Relaxed structures from a DFT study of these cases:
- an O vacancy near the interface of amorphous SiO2 on amorphous InGaZnO4 (model 2)
- an O vacancy with added H near the interface of amorphous SiO2 on amorphous InGaZnO4 (model 2)

They can include metastable forms and reference structures, such as a clean host or a free molecule. Learned potentials proposed many of the starting structures, and made any amorphous part.

A periodic cell (Ga20HIn20O149Si35Zn20, charge +1), relaxed in r2SCAN:
245
Lattice="11 0 0 0 11 0 0 0 26.7144" pbc="T T T"
O 1.437 7.05 -0.002
In 0.126 8.901 0.034
Zn 8.971 0.976 0.073
O 6.938 1.227 0.051
O 3.658 9.075 0.155
O 7.241 3.745 0.434
Zn 10.595 3.375 0.612
O 6.761 6.79 0.668
O 9.768 10.383 0.827
O 6.882 9.344 0.933
Zn 5.867 10.969 0.961
Ga 2.613 10.53 1.089
Zn 2.853 7.567 1.283
O 10.013 7.686 1.386
O 9.439 2.178 1.663
Zn 2.179 2.697 1.698
O 4.125 6.226 1.741
O 1.569 9.181 1.815
O 4.243 0.05 1.889
O 9.025 5.173 1.949
O 0.782 4.143 2.044
Zn 0.053 6.186 2
O 1.538 0.9 2.096
Zn 10.571 0.62 2.221
In 8.676 9.073 2.174
In 7.91 3.349 2.5
In 5.895 6.658 2.59
O 3.457 3.336 2.904
O 1.686 6.808 2.934
O 6.597 1.939 3.309
In 3.091 5.307 3.362
O 7.683 7.567 3.404
O 9.123 10.785 3.387
Ga 1.723 8.548 3.627
Ga 4.639 10.313 3.594
O 6.857 5.046 3.664
Ga 8.651 5.883 3.677
O 3.609 8.82 3.809
O 6.458 10.152 3.773
Zn 4.798 2.413 3.931
Zn 1.956 0.71 4.017
Ga 7.56 0.606 4.142
In 0.143 3.856 4.056
O 9.076 3.751 4.324
O 10.401 6.076 4.256
O 4.625 6.401 4.468
O 3.858 0.677 4.581
O 0.566 1.89 4.639
O 0.944 9.99 4.554
Zn 6.995 8.596 5.098
O 1.802 4.754 5.208
Zn 9.951 10.632 5.215
O 4.642 3.779 5.375
Ga 5.881 5.2 5.351
Ga 3.873 7.832 5.535
O 1.897 7.827 5.561
O 8.51 1.05 5.669
O 8.809 9.036 5.673
O 5.226 9.102 6.025
In 0.427 6.37 6.13
Ga 3.027 3.756 6.241
O 6.777 6.724 6.158
In 8.857 3.083 6.306
Ga 0.772 1.692 6.53
Ga 1.206 9.504 6.452
O 7.012 4.227 6.604
In 4.23 0.278 6.703
O 2.614 1.968 6.674
O 0.12 0.014 6.835
O 6.018 1.206 6.772
O 10.857 3.184 6.984
O 9.683 5.495 7.044
O 4.091 6.814 7.115
O 2.793 9.872 7.307
Ga 7.879 5.765 7.368
O 10.986 8.312 7.447
Ga 9.103 8.723 7.416
Zn 7.705 0.53 7.505
Zn 5.725 7.865 7.588
Zn 6.143 2.837 7.783
O 3.28 4.192 8.006
O 8.169 2.358 8.203
O 1.209 6.042 8.22
O 8.047 7.468 8.318
Zn 10.85 4.536 8.427
O 8.517 10.112 8.422
Ga 3.141 6.035 8.457
Zn 2.975 2.421 8.832
O 4.085 0.789 8.919
H 1.084 0.742 9.05
O 1.157 1.702 9.184
O 7.896 5.035 9.201
Ga 0.748 7.797 9.201
O 5.387 8.867 9.156
In 3.495 9.757 9.32
O 2.623 7.752 9.614
O 6.001 3.072 9.723
Ga 8.171 3.239 9.838
Ga 8.685 6.556 9.829
Zn 9.878 10.272 9.758
O 4.375 5.942 9.914
O 0.742 9.675 9.867
O 10.13 3.811 10.113
O 10.337 7.191 10.217
O 9.626 1.054 10.355
Ga 0.013 2.189 10.614
Ga 4.98 4.353 10.563
O 3.549 3.099 10.723
In 6.71 9.016 10.712
In 4.868 1.324 10.942
O 6.448 0.043 11.072
Ga 3.627 7.17 11.228
O 7.733 7.094 11.29
O 8.719 9.574 11.313
O 3.509 10.619 11.33
O 8.007 2.754 11.596
Ga 2.112 3.96 11.655
In 1.423 10.303 11.763
In 8.257 0.668 11.893
Zn 10.715 4.638 11.954
O 5.185 8.006 12.049
O 0.756 1.306 12.094
O 2.822 5.738 12.181
O 5.498 4.749 12.307
In 9.529 7.986 12.394
O 2.494 8.324 12.356
O 10.642 6.323 12.839
In 6.645 6.388 12.939
Zn 6.831 3.383 12.952
O 5.511 1.97 13.063
Zn 1.396 6.894 13.179
O 0.032 9.307 13.167
In 4.008 9.522 13.231
O 2.544 3.421 13.383
O 10.319 3.542 13.628
O 7.928 4.749 13.838
O 8.515 0.376 13.872
O 2.126 10.643 13.885
In 0.92 2.158 13.983
O 8.046 7.586 13.95
In 3.649 5.011 14.052
O 5.351 10.608 14.219
Si 5.299 1.182 14.488
O 5.223 6.357 14.509
Si 0.805 9.922 14.478
Si 9.215 4.163 14.666
O 2.209 6.424 14.982
O 10.851 0.106 15.087
O 3.876 1.639 15.137
Si 9.206 10.838 15.186
Si 8.007 8.044 15.51
O 3.82 8.396 15.455
O 1.157 8.776 15.546
O 9.046 9.265 15.527
O 6.384 1.696 15.586
O 8.653 2.959 15.583
O 9.922 5.17 15.747
Si 5.123 7.423 15.741
O 1.503 2.665 15.83
O 6.429 8.337 15.846
Si 2.342 7.744 15.914
O 3.851 4.087 16.146
Si 3.053 2.561 16.155
Si 7.768 1.891 16.39
O 8.632 0.544 16.506
O 8.415 7.004 16.664
O 4.749 6.485 16.997
Si 9.405 5.816 17.144
Si 4.663 4.906 17.355
O 6.161 4.386 17.452
O 2.355 7.609 17.506
O 3.161 2.006 17.654
O 7.563 2.333 17.929
O 8.627 4.768 18.09
O 10.561 6.408 18.109
O 0.751 0.84 18.421
Si 7.352 3.848 18.418
O 3.909 4.691 18.746
Si 2.04 1.813 18.794
Si 2.544 7.961 19.075
O 1.436 3.235 19.261
O 2.961 9.499 19.326
O 9.891 9.82 19.271
Si 10.872 0.1 19.58
Si 10.866 6.622 19.697
O 3.689 7.071 19.758
O 1.173 7.558 19.808
O 2.922 1.1 19.959
O 7.016 3.869 19.98
Si 3.84 5.522 20.149
O 9.934 1.175 20.378
O 0.09 5.18 20.426
O 9.72 7.478 20.468
Si 2.587 10.602 20.465
Si 1.257 4.067 20.634
Si 9.328 9.038 20.622
O 0.992 10.551 20.632
O 2.617 4.883 20.98
O 5.194 5.454 20.985
O 7.744 9.09 21.005
Si 6.413 4.474 21.349
Si 9.43 0.627 21.83
O 1.022 2.953 21.793
O 9.872 10.021 21.857
O 3.278 10.35 21.875
O 7.813 0.557 21.998
O 7.52 5.332 22.117
O 5.8 3.264 22.223
Si 7.318 10.013 22.299
O 5.736 9.832 22.419
O 10.096 1.564 22.96
Si 4.415 10.547 22.98
Si 0.534 2.288 23.175
O 4.791 1.078 23.285
O 8.822 7.347 23.317
O 9.743 4.973 23.402
Si 8.336 5.798 23.424
Si 5.258 2.585 23.558
O 7.966 9.7 23.77
O 1.438 1.194 23.998
O 3.924 3.313 24.184
O 0.581 3.461 24.277
O 3.887 9.862 24.341
O 1.03 5.986 24.372
Si 8.965 8.566 24.373
Si 10.865 4.869 24.53
O 6.432 2.687 24.684
O 7.544 5.515 24.778
O 10.438 8.984 24.811
O 3.312 7.299 24.888
O 5.681 8.338 25.421
Si 4.088 8.646 25.369
Si 2.169 6.307 25.47
Si 1.217 1.215 25.622
Si 3.475 3.434 25.727
O 8.269 8.062 25.794
O 2.853 4.899 25.993
O 10.766 1.722 26.136
O 10.262 4.85 26.06
O 1.601 10.771 26.249
O 2.332 2.341 26.276
Si 6.346 2.7 26.3
Si 6.828 8.162 26.516
O 4.761 2.989 26.648
In 8.321 5.557 26.664

A periodic cell (Ga20HIn20O149Si35Zn20, charge +1), relaxed in r2SCAN:
245
Lattice="11 0 0 0 11 0 0 0 26.7144" pbc="T T T"
Zn 9.021 0.987 0.148
O 6.962 1.245 0.072
In 0.14 8.945 0.083
O 3.652 9.112 0.166
O 7.233 3.767 0.396
Zn 10.597 3.432 0.664
O 6.729 6.806 0.673
O 9.843 10.435 0.93
O 6.909 9.359 0.955
Zn 5.89 10.979 0.952
Ga 2.615 10.587 1.132
Zn 2.821 7.623 1.294
O 10.021 7.702 1.414
O 9.423 2.232 1.685
Zn 2.155 2.725 1.755
O 4.089 6.284 1.755
O 4.281 0.07 1.889
O 8.981 5.202 1.942
O 1.586 9.217 1.855
Zn 10.997 6.194 2.117
O 1.635 0.92 2.155
O 0.762 4.166 2.154
In 8.708 9.099 2.199
Zn 10.598 0.776 2.427
In 7.856 3.373 2.454
In 5.866 6.715 2.592
O 3.448 3.378 2.955
O 1.641 6.87 2.978
O 6.578 1.94 3.284
In 3.014 5.349 3.329
O 7.679 7.581 3.431
O 9.058 10.801 3.417
O 6.774 5.079 3.645
Ga 4.613 10.335 3.58
Ga 8.607 5.861 3.686
Ga 1.708 8.612 3.66
O 3.596 8.845 3.834
O 6.416 10.136 3.808
Zn 4.805 2.428 3.898
Ga 7.513 0.592 4.119
Zn 1.93 0.834 4.173
In 0.06 3.745 4.184
O 0.188 1.664 4.326
O 8.947 3.845 4.297
O 10.364 6.076 4.269
O 4.573 6.412 4.483
O 3.883 0.7 4.598
O 0.942 10.035 4.645
Zn 7.042 8.652 5.112
O 1.812 4.749 5.181
Zn 10 10.903 5.202
Ga 5.845 5.259 5.329
O 4.709 3.721 5.439
Ga 3.849 7.858 5.539
O 1.897 7.855 5.59
O 8.349 1.077 5.702
O 8.811 9.213 5.732
Ga 3.004 3.683 6.141
In 0.432 6.404 6.071
O 5.186 9.159 6.06
In 8.667 3.091 6.231
O 6.766 6.824 6.153
O 2.458 1.928 6.445
O 10.763 3.322 6.52
Ga 1.183 9.578 6.488
O 6.968 4.332 6.637
In 4.249 0.224 6.695
O 0.051 0.086 6.976
O 5.911 1.343 6.983
Ga 0.68 1.795 7.017
O 9.672 5.702 7.119
O 4.128 6.8 7.106
Ga 7.856 5.904 7.349
O 2.785 9.874 7.318
Ga 9.162 8.891 7.443
O 0.012 8.38 7.481
Zn 7.625 0.721 7.613
Zn 5.632 3.152 7.604
Zn 5.679 7.922 7.586
O 3.561 4.063 7.899
O 1.279 5.97 8.126
O 8.475 2.405 8.236
Zn 10.848 4.508 8.224
Ga 3.179 5.937 8.383
O 8.074 7.685 8.377
O 8.58 10.296 8.543
O 1.017 2.533 8.746
Zn 2.956 2.414 8.888
O 3.95 0.767 8.997
O 5.441 8.971 9.142
O 7.716 5.239 9.153
Ga 0.806 7.79 9.16
In 3.444 9.708 9.34
O 6.043 3.144 9.586
O 2.656 7.678 9.566
Zn 10.223 10.6 9.621
Ga 7.998 3.428 9.677
Ga 8.78 6.584 9.781
O 4.282 5.799 9.909
O 0.938 9.687 9.853
O 9.967 4.199 10.036
In 7.223 9.295 10.111
O 10.39 7.292 10.192
Ga 0.199 2.801 10.392
O 10.178 1.268 10.626
Ga 4.99 4.268 10.571
O 6.675 0.223 10.816
O 3.635 2.947 10.798
In 4.863 1.143 10.984
Ga 3.51 6.985 11.212
O 7.784 7.281 11.192
O 9.007 9.778 11.211
O 3.601 10.433 11.404
O 8.13 2.968 11.503
Ga 2.091 3.681 11.699
In 8.412 0.832 11.771
H 0.078 1.062 11.829
In 1.514 10.009 11.847
Zn 9.726 4.551 12.072
O 2.667 5.487 12.113
O 5 7.728 12.115
O 5.514 4.703 12.295
In 9.531 8.029 12.319
O 2.38 8.076 12.329
O 0.885 0.952 12.413
O 10.472 6.209 12.744
In 6.599 6.502 12.791
Zn 6.852 3.38 12.942
Zn 1.248 6.629 13.131
O 5.692 1.868 13.163
O 0.057 9.129 13.277
In 4.053 9.239 13.268
O 2.465 3.278 13.449
O 8.11 4.878 13.519
O 8.85 0.615 13.726
O 10.204 3.406 13.77
O 8.017 7.699 13.872
In 3.655 4.902 13.995
O 2.287 10.265 13.983
In 0.812 2.088 14.145
O 5.396 10.46 14.113
Si 5.379 0.994 14.536
O 5.303 6.169 14.507
Si 0.896 9.709 14.556
Si 9.079 4.18 14.671
O 2.18 6.254 14.938
O 0.019 10.974 15.112
Si 9.356 10.99 15.088
O 3.955 1.516 15.155
O 7.986 3.208 15.377
Si 7.985 8.164 15.425
O 3.837 8.157 15.451
O 8.798 9.54 15.485
Si 5.175 7.228 15.74
O 1.135 8.57 15.669
O 6.434 1.243 15.763
O 9.792 5.037 15.843
O 6.408 8.233 15.84
O 1.545 2.515 15.931
Si 2.351 7.536 15.927
O 3.848 3.98 16.105
Si 3.112 2.429 16.173
O 9.039 0.97 16.314
Si 7.758 1.932 16.362
O 8.632 7.196 16.53
O 4.933 6.288 17.018
Si 9.288 5.868 17.154
Si 4.555 4.76 17.399
O 2.465 7.378 17.517
O 3.232 1.94 17.697
O 5.865 3.964 17.786
O 7.766 2.37 17.91
O 8.218 5.013 17.999
O 10.468 6.259 18.174
O 0.791 0.76 18.43
Si 7.3 3.789 18.502
O 3.582 4.773 18.659
Si 2.077 1.735 18.813
Si 2.559 7.864 19.068
O 1.459 3.143 19.303
O 2.951 9.419 19.256
O 9.89 9.766 19.295
Si 10.902 0.028 19.593
Si 10.855 6.543 19.732
O 1.15 7.495 19.738
O 3.671 7.044 19.886
O 2.951 1.003 19.972
O 7.252 3.726 20.101
Si 3.801 5.461 20.124
O 9.992 1.124 20.393
Si 2.61 10.495 20.441
O 0.135 5.116 20.466
O 9.739 7.425 20.518
O 1.017 10.442 20.625
Si 1.294 3.988 20.672
O 5.274 5.287 20.697
Si 9.345 8.99 20.662
O 2.664 4.788 21.046
O 7.762 9.048 21.045
Si 6.466 4.421 21.337
Si 9.46 0.593 21.841
O 1.044 2.881 21.822
O 3.312 10.211 21.839
O 9.897 9.983 21.881
O 7.84 0.531 21.98
O 7.461 5.389 22.132
O 5.774 3.291 22.247
Si 7.339 9.998 22.323
O 5.761 9.829 22.453
O 10.101 1.532 22.981
Si 4.41 10.524 22.963
O 4.723 1.085 23.19
Si 0.53 2.266 23.215
O 8.827 7.362 23.343
O 9.719 4.987 23.41
Si 8.315 5.819 23.434
Si 5.214 2.567 23.551
O 7.986 9.715 23.799
O 1.438 1.196 24.053
O 3.897 3.299 24.201
O 0.558 3.474 24.275
O 3.883 9.89 24.347
O 1.026 5.994 24.381
Si 8.977 8.577 24.407
Si 10.851 4.883 24.535
O 6.395 2.624 24.673
O 7.516 5.527 24.781
O 3.317 7.325 24.894
O 10.44 9.001 24.857
O 5.682 8.388 25.439
Si 4.082 8.677 25.385
Si 2.167 6.336 25.476
Si 1.216 1.242 25.676
Si 3.47 3.453 25.749
O 8.267 8.055 25.816
O 2.861 4.927 25.999
O 10.251 4.87 26.066
O 10.773 1.772 26.178
O 2.326 2.377 26.315
Si 6.344 2.696 26.29
O 1.6 10.797 26.291
Si 6.824 8.183 26.534
O 4.765 3.005 26.655
In 8.312 5.591 26.659
O 1.438 7.091 26.71

A periodic cell (Ga20HIn20O149Si35Zn20, charge +1), relaxed in r2SCAN:
245
Lattice="11 0 0 0 11 0 0 0 26.7144" pbc="T T T"
In 8.378 5.714 0.037
In 0.07 8.95 0.033
O 6.969 1.356 0.105
O 3.575 9.061 0.142
Zn 9.013 1.042 0.178
O 7.242 3.876 0.49
Zn 10.65 3.44 0.647
O 6.721 6.868 0.709
O 6.852 9.433 0.92
O 9.797 10.445 0.923
Zn 5.881 0.087 0.962
Ga 2.573 10.513 1.104
Zn 2.758 7.558 1.269
O 9.861 7.683 1.281
O 9.468 2.277 1.738
Zn 2.251 2.605 1.7
O 4.033 6.222 1.732
O 4.242 0.027 1.849
O 1.509 9.159 1.836
O 1.61 0.85 2.139
O 0.871 4.085 2.101
O 9.028 5.253 2.051
Zn 10.846 6.324 2.242
In 8.609 9.103 2.183
Zn 10.574 0.7 2.404
In 7.898 3.41 2.532
In 5.802 6.634 2.603
O 3.484 3.305 2.927
O 1.579 6.798 2.957
O 6.6 1.974 3.329
In 2.947 5.249 3.278
O 7.549 7.602 3.432
O 9.014 10.762 3.421
Ga 4.569 10.287 3.542
Ga 1.661 8.544 3.647
O 6.793 5.042 3.709
Ga 8.551 5.933 3.795
O 3.554 8.78 3.787
O 6.37 10.176 3.811
Zn 4.804 2.393 3.967
In 0.125 3.558 3.991
Ga 7.497 0.602 4.173
Zn 1.897 0.727 4.162
O 0.163 1.549 4.325
O 10.209 6.504 4.325
O 9.116 3.933 4.377
O 4.519 6.308 4.46
O 3.826 0.648 4.557
O 0.908 9.948 4.646
O 1.66 4.621 5.145
Zn 6.925 8.641 5.098
Zn 10.01 10.869 5.187
Ga 5.773 5.155 5.391
O 4.578 3.682 5.474
Ga 3.796 7.755 5.5
O 1.854 7.761 5.585
O 8.47 1.14 5.664
O 8.636 9.261 5.783
O 5.117 9.043 6.019
In 0.348 6.3 6.072
Ga 2.884 3.606 6.198
O 6.723 6.689 6.205
In 8.893 3.126 6.319
O 2.469 1.801 6.529
Ga 1.13 9.434 6.49
In 4.188 0.198 6.647
O 6.962 4.191 6.616
O 6.001 1.091 6.746
O 10.899 3.068 6.976
O 9.623 5.35 7.047
O 10.99 10.907 6.987
O 4.048 6.704 7.08
Ga 0.783 1.512 7.321
O 2.72 9.844 7.326
Zn 7.734 0.466 7.423
Ga 7.823 5.715 7.397
Ga 9.06 8.716 7.418
Zn 5.624 7.799 7.543
O 10.912 8.234 7.466
Zn 6.143 2.744 7.712
O 3.15 4.084 7.961
O 8.177 2.308 8.179
O 1.181 5.991 8.179
Zn 10.893 4.454 8.396
Ga 3.106 5.926 8.415
O 8.107 7.408 8.363
O 8.391 10.042 8.555
O 4.118 0.745 8.876
Zn 3.039 2.39 8.915
O 1.224 1.752 9.127
O 5.391 8.818 9.116
O 7.86 4.962 9.248
Ga 0.753 7.705 9.19
In 3.475 9.71 9.291
O 2.641 7.672 9.597
Zn 10.05 10.352 9.592
O 5.991 2.974 9.681
Ga 8.223 3.15 9.823
Ga 8.756 6.433 9.839
O 4.322 5.827 9.89
O 0.784 9.557 9.868
O 10.167 3.8 10.137
O 9.637 1.089 10.24
In 7.074 9.107 10.245
O 10.416 7.018 10.255
Ga 0.085 2.152 10.499
Ga 5.053 4.3 10.545
In 4.994 1.245 10.821
O 3.606 3.063 10.765
O 6.529 10.935 11.098
Ga 3.646 7.118 11.194
O 7.798 7.168 11.218
O 8.945 9.592 11.231
O 3.557 10.607 11.284
O 7.964 2.658 11.574
Ga 2.18 3.973 11.631
In 1.468 10.265 11.726
In 8.363 0.602 11.848
Zn 10.798 4.644 11.943
O 0.781 1.291 12.017
O 5.163 7.89 12.035
O 2.846 5.718 12.246
O 5.568 4.76 12.275
In 9.597 7.967 12.348
O 2.524 8.331 12.337
In 6.67 6.467 12.838
Zn 6.857 3.374 12.944
O 10.692 6.307 12.885
O 5.404 2.009 13.067
In 4.155 9.489 13.085
H 3.687 2.738 13.154
Zn 1.421 6.954 13.207
O 0.101 9.277 13.191
O 2.91 3.315 13.346
O 10.381 3.508 13.599
O 8.599 0.36 13.837
O 7.99 4.726 13.803
O 2.15 10.723 13.835
O 8.104 7.592 13.906
In 0.847 1.994 13.954
In 3.75 5.148 14.081
O 5.382 10.604 14.195
Si 5.322 1.167 14.491
O 5.368 6.386 14.526
Si 0.886 9.934 14.465
Si 9.271 4.142 14.637
O 2.285 6.473 15.001
O 10.91 0.128 15.068
O 3.923 1.616 15.2
Si 9.259 10.818 15.164
O 6.45 1.704 15.527
Si 8.095 8.035 15.469
O 3.93 8.411 15.471
O 9.158 9.242 15.494
O 1.56 2.803 15.629
O 8.73 2.922 15.554
O 1.283 8.842 15.569
O 9.979 5.13 15.738
Si 5.241 7.458 15.755
O 6.538 8.384 15.844
Si 2.454 7.793 15.942
Si 3.065 2.622 16.104
O 3.908 4.128 16.097
Si 7.821 1.88 16.366
O 8.656 0.511 16.475
O 8.482 6.982 16.614
O 4.874 6.497 16.999
Si 9.443 5.785 17.125
Si 4.669 4.932 17.368
O 2.456 7.642 17.53
O 3.05 2.112 17.612
O 6.106 4.312 17.605
O 7.609 2.314 17.903
O 8.614 4.756 18.047
O 10.58 6.374 18.113
O 0.694 0.89 18.39
Si 7.387 3.807 18.462
O 3.759 4.784 18.667
Si 1.97 1.872 18.778
Si 2.574 7.994 19.112
O 9.859 9.858 19.248
O 1.36 3.275 19.279
O 2.991 9.53 19.371
Si 10.838 0.136 19.563
Si 10.868 6.65 19.698
O 3.687 7.095 19.84
O 1.167 7.602 19.777
O 2.893 1.15 19.9
O 7.168 3.804 20.049
Si 3.82 5.52 20.127
O 9.91 1.21 20.371
O 9.707 7.513 20.433
O 0.098 5.237 20.475
Si 2.575 10.668 20.461
Si 9.3 9.07 20.601
O 0.977 10.59 20.591
Si 1.238 4.093 20.67
O 5.237 5.36 20.828
O 2.631 4.867 20.993
O 7.715 9.117 20.975
Si 6.44 4.436 21.355
Si 9.403 0.652 21.82
O 1.001 2.974 21.817
O 9.852 10.047 21.831
O 3.241 10.505 21.894
O 7.784 0.583 21.963
O 5.787 3.248 22.23
O 7.439 5.356 22.193
Si 7.27 10.043 22.263
O 5.684 9.878 22.362
O 10.069 1.578 22.957
Si 4.395 10.598 22.999
Si 0.501 2.307 23.198
O 8.787 7.372 23.329
O 4.837 1.092 23.394
O 9.688 4.984 23.426
Si 8.293 5.827 23.482
Si 5.273 2.62 23.605
O 7.905 9.726 23.731
O 1.408 1.22 24.02
O 3.928 3.353 24.197
O 0.534 3.482 24.294
O 0.985 6.004 24.339
O 3.843 9.867 24.321
Si 8.906 8.611 24.368
Si 10.823 4.891 24.546
O 6.449 2.789 24.72
O 3.284 7.306 24.845
O 10.367 9.057 24.811
O 7.555 5.578 24.869
Si 2.119 6.344 25.439
O 5.627 8.373 25.433
Si 4.031 8.656 25.362
Si 1.212 1.242 25.649
Si 3.469 3.485 25.739
O 8.2 8.13 25.787
O 2.795 4.932 25.979
O 10.253 4.888 26.087
O 10.781 1.78 26.188
O 2.361 2.35 26.28
Si 6.367 2.826 26.341
O 1.569 10.786 26.256
Si 6.771 8.226 26.532
O 4.768 3.093 26.667
O 1.384 7.121 26.651

A periodic cell (Ga20HIn20O149Si35Zn20, charge +1), relaxed in r2SCAN:
245
Lattice="11 0 0 0 11 0 0 0 26.7144" pbc="T T T"
In 8.417 5.705 0.037
In 0.102 8.935 0.028
O 6.997 1.341 0.094
Zn 9.041 1.019 0.164
O 3.611 9.042 0.152
O 7.267 3.865 0.484
Zn 10.668 3.42 0.645
O 6.754 6.856 0.705
O 6.88 9.421 0.917
O 9.826 10.427 0.918
Zn 5.911 0.076 0.957
Ga 2.603 10.503 1.094
Zn 2.789 7.542 1.267
O 9.894 7.657 1.269
O 9.485 2.253 1.722
Zn 2.255 2.6 1.686
O 4.064 6.202 1.72
O 4.272 0.02 1.841
O 1.535 9.149 1.823
O 9.054 5.232 2.041
O 1.636 0.838 2.123
O 0.876 4.079 2.109
Zn 10.887 6.289 2.224
In 8.643 9.079 2.174
Zn 10.598 0.687 2.395
In 7.923 3.393 2.519
In 5.832 6.62 2.593
O 3.503 3.291 2.898
O 1.615 6.788 2.951
O 6.624 1.951 3.308
In 2.982 5.235 3.271
O 7.581 7.585 3.423
O 9.035 10.743 3.411
Ga 4.596 10.275 3.532
Ga 1.69 8.537 3.631
O 6.818 5.027 3.701
Ga 8.579 5.914 3.781
O 3.583 8.768 3.77
O 6.395 10.154 3.806
Zn 4.827 2.379 3.93
In 0.15 3.544 4.016
Zn 1.925 0.717 4.143
Ga 7.518 0.581 4.158
O 0.182 1.527 4.299
O 10.243 6.484 4.297
O 9.13 3.915 4.362
O 4.55 6.306 4.445
O 3.856 0.637 4.544
O 0.937 9.938 4.625
O 1.7 4.619 5.129
Zn 6.95 8.622 5.09
Zn 10.022 10.849 5.17
O 4.601 3.679 5.423
Ga 5.797 5.147 5.38
Ga 3.828 7.752 5.483
O 1.885 7.768 5.58
O 8.474 1.118 5.66
O 8.661 9.24 5.776
In 0.38 6.305 6.037
O 5.135 9.044 6.016
Ga 2.925 3.591 6.172
O 6.751 6.684 6.192
In 8.884 3.109 6.298
O 2.488 1.792 6.483
Ga 1.152 9.432 6.472
In 4.2 0.21 6.644
O 6.964 4.18 6.625
O 6.014 1.09 6.77
O 10.923 3.057 6.868
O 0.001 10.895 6.95
O 9.637 5.345 7.004
O 4.087 6.7 7.059
Ga 0.797 1.501 7.252
O 2.722 9.869 7.34
Zn 7.75 0.458 7.436
Ga 7.845 5.705 7.385
Ga 9.069 8.714 7.42
Zn 5.647 7.805 7.536
O 10.928 8.231 7.461
Zn 6.18 2.724 7.755
O 3.216 4.06 7.934
O 1.243 5.987 8.109
O 8.211 2.307 8.179
Zn 10.927 4.441 8.289
Ga 3.145 5.9 8.376
O 8.118 7.397 8.358
O 8.37 10.016 8.563
O 4.129 0.778 8.897
Zn 3.019 2.4 8.936
O 1.21 1.729 9.063
Ga 0.779 7.696 9.148
O 5.389 8.821 9.113
O 7.842 4.957 9.243
In 3.5 9.753 9.296
O 2.654 7.713 9.598
Zn 9.987 10.305 9.64
O 6.093 2.946 9.747
Ga 8.239 3.153 9.838
O 4.356 5.853 9.847
Ga 8.706 6.437 9.846
O 0.69 9.487 9.934
O 10.2 3.775 10.006
O 10.481 6.762 10.117
O 9.579 1.055 10.235
In 7.011 9.104 10.321
Ga 0.037 2.126 10.405
Ga 5.104 4.322 10.49
O 3.638 3.116 10.743
In 4.95 1.3 10.898
O 6.505 10.974 11.1
Ga 3.693 7.165 11.155
Zn 0.107 5.188 11.262
O 7.83 7.161 11.266
O 8.89 9.58 11.287
O 3.525 10.66 11.298
Ga 2.24 4.122 11.597
O 8.211 2.748 11.68
In 1.431 10.306 11.74
In 8.326 0.614 11.887
O 0.75 1.365 11.939
O 5.224 7.975 11.964
O 5.688 4.763 12.165
O 2.954 5.843 12.261
O 2.543 8.43 12.358
In 9.532 8.009 12.483
O 10.739 6.371 12.773
H 9.658 3.138 12.873
Zn 6.866 3.385 12.92
In 6.61 6.462 12.86
O 5.555 1.959 13.038
In 4.191 9.522 13.054
Zn 1.445 7.042 13.199
O 0.063 9.332 13.215
O 2.544 3.514 13.32
O 10.207 3.37 13.663
O 8.449 0.321 13.883
In 1.135 2.046 13.871
O 7.92 4.718 13.904
O 1.982 10.915 13.858
O 8.045 7.544 13.96
In 3.534 5.097 14.183
O 5.283 10.636 14.266
Si 5.271 1.22 14.476
O 5.22 6.359 14.496
Si 0.774 10.044 14.508
Si 9.149 4.114 14.76
O 2.152 6.535 15.035
O 3.837 1.732 15.071
O 10.755 0.139 15.152
Si 9.134 10.813 15.219
Si 8.023 7.992 15.525
O 3.868 8.422 15.475
O 9.05 9.224 15.534
O 6.31 1.724 15.619
O 1.259 8.955 15.577
O 1.49 2.759 15.726
O 8.608 2.921 15.687
Si 5.137 7.418 15.743
O 9.974 5.088 15.767
O 6.46 8.305 15.869
Si 2.378 7.86 15.954
Si 3.016 2.606 16.139
O 3.833 4.12 16.183
O 8.486 0.473 16.53
Si 7.681 1.857 16.456
O 8.453 6.931 16.647
O 4.748 6.486 17.001
Si 9.445 5.759 17.162
Si 4.673 4.919 17.394
O 6.173 4.402 17.486
O 2.372 7.699 17.541
O 3.091 2.004 17.613
O 7.49 2.305 17.994
O 8.657 4.705 18.091
O 10.584 6.378 18.122
O 0.716 0.855 18.418
Si 7.352 3.84 18.46
Si 2 1.829 18.788
O 3.914 4.69 18.775
Si 2.548 7.988 19.125
O 1.412 3.257 19.255
O 9.884 9.825 19.269
O 2.983 9.512 19.416
Si 10.85 0.112 19.588
Si 10.865 6.625 19.716
O 3.682 7.064 19.78
O 1.165 7.569 19.826
O 2.908 1.131 19.937
O 7.044 3.92 20.022
Si 3.83 5.519 20.183
O 9.906 1.185 20.377
O 0.079 5.188 20.453
O 9.7 7.483 20.452
Si 2.577 10.654 20.503
Si 1.239 4.064 20.65
Si 9.307 9.045 20.619
O 0.98 10.586 20.638
O 2.602 4.876 20.997
O 5.179 5.449 21.023
O 7.72 9.1 20.983
Si 6.412 4.49 21.398
Si 9.407 0.633 21.831
O 1.003 2.936 21.789
O 9.852 10.026 21.848
O 3.244 10.488 21.933
O 7.789 0.568 21.974
O 5.816 3.247 22.235
O 7.478 5.362 22.2
Si 7.278 10.027 22.272
O 5.692 9.858 22.37
O 10.08 1.56 22.963
Si 4.415 10.589 23.017
Si 0.518 2.285 23.186
O 8.829 7.372 23.332
O 4.868 1.085 23.392
O 9.724 4.98 23.422
Si 8.333 5.828 23.486
Si 5.3 2.613 23.605
O 7.914 9.713 23.741
O 1.429 1.201 24.007
O 3.953 3.343 24.194
O 0.568 3.468 24.271
O 1.021 5.991 24.334
Si 8.934 8.612 24.371
O 3.876 9.871 24.351
Si 10.859 4.877 24.539
O 6.478 2.783 24.717
O 3.314 7.298 24.843
O 10.393 9.07 24.81
O 7.594 5.577 24.872
Si 2.153 6.332 25.436
O 5.659 8.355 25.43
Si 4.064 8.643 25.37
Si 1.238 1.226 25.637
Si 3.496 3.472 25.736
O 8.234 8.124 25.789
O 2.826 4.92 25.978
O 10.29 4.868 26.081
O 10.807 1.763 26.175
O 1.603 10.772 26.245
O 2.382 2.339 26.269
Si 6.395 2.813 26.337
Si 6.803 8.214 26.53
O 1.414 7.106 26.648
O 4.794 3.073 26.662
